Crystal record: Cu5PdNi2 (I4/mmm)

This crystal was modelled from Pd3Ni (P4/mmm; itself a constructed crystal) by replacing 83.3% of the Pd by Cu in an ordered pattern.

The geometry is from PBEsol (VASP, 500 eV cutoff) under symmetry constraints. Single-point runs followed with the hybrid HSE06 (our DFT code). Values from the machine-learned potential MACE-MPA-0 and r2SCAN (our DFT code) follow a separate relaxation.

Computing times, on virtual CPUs of a shared AMD EPYC server
Method | k-points | One run
PBEsol (VASP) | 9×9×9 | not given
r2SCAN (our DFT code) | 9×9×9 | 54 s on 1 CPU
HSE06 (our DFT code) | 7×7×7 | 57 s on 6 CPUs
HISS (our DFT code) | 7×7×7 | 54 s on 6 CPUs
MACE-MPA-0 | n/a | under 1 s on 1 CPU
PBEsol+DMFT (w2dynamics) | 10×10×10 | not given
One run is the wall time to compute the 8-atom cell from scratch, at fixed geometry with those k-points, plus any analysis of its bands, orbitals and charges, which differs between methods. DMFT's k-points and times are for primitive cells, which can have fewer atoms, and one run covers its bands and all the iterations of its loop.

The properties listed below are for a state with no moment on Ni. HSE06 tends to make a metal's bands too wide and its moments too large, so a GGA is often nearer to measurement. The density of states is a broadened average over interpolated bands, and can be 20% or more from the value at the Fermi level itself.

Property | PBEsol | HSE06 | MACE-MPA-0 | r2SCAN
Formation energy (eV/atom) | −0.022 | n/a | −0.034 | −0.005
Volume per atom (Å³) | 11.51 | n/a | 12.20 | 11.63
Bulk modulus (GPa) | n/a | n/a | 154 | 181
Density of states within 0.4 eV of E_F (states/eV per atom) | 0.91 | 0.30 | n/a | 0.83
Shear modulus (GPa) | n/a | n/a | 62 | 62
Debye temperature from elasticity (K) | n/a | n/a | 376 | 374

It has no band gap in PBEsol. It has none in HSE06 or HISS either. Dynamical mean-field theory (PBEsol+DMFT in w2dynamics; U = 8.5 eV and J = 0.93 eV on Ni d) describes the paramagnet at 600 K. Such results depend on U and J. The paramagnet is a Fermi liquid. It has a mass enhancement of 1.7 and no large unscreened d moment.

At 0 K, PBEsol in our DFT code finds no imaginary vibration at the zone centre. Its PBEsol energy of mixing from Pd3Ni and Cu3Ni in the P4/mmm structure is −32 meV/atom.

data_Cu5PdNi2
_symmetry_space_group_name_H-M 'I4/mmm'
_symmetry_Int_Tables_number 139
_cell_length_a 3.593
_cell_length_b 3.593
_cell_length_c 14.27
_cell_angle_alpha 90
_cell_angle_beta 90
_cell_angle_gamma 90
loop_
_atom_site_label
_atom_site_fract_x
_atom_site_fract_y
_atom_site_fract_z
Ni1 0 0 0.2503
Cu1 0 0 0
Pd1 0 0 0.5
Cu2 0 0.5 0.131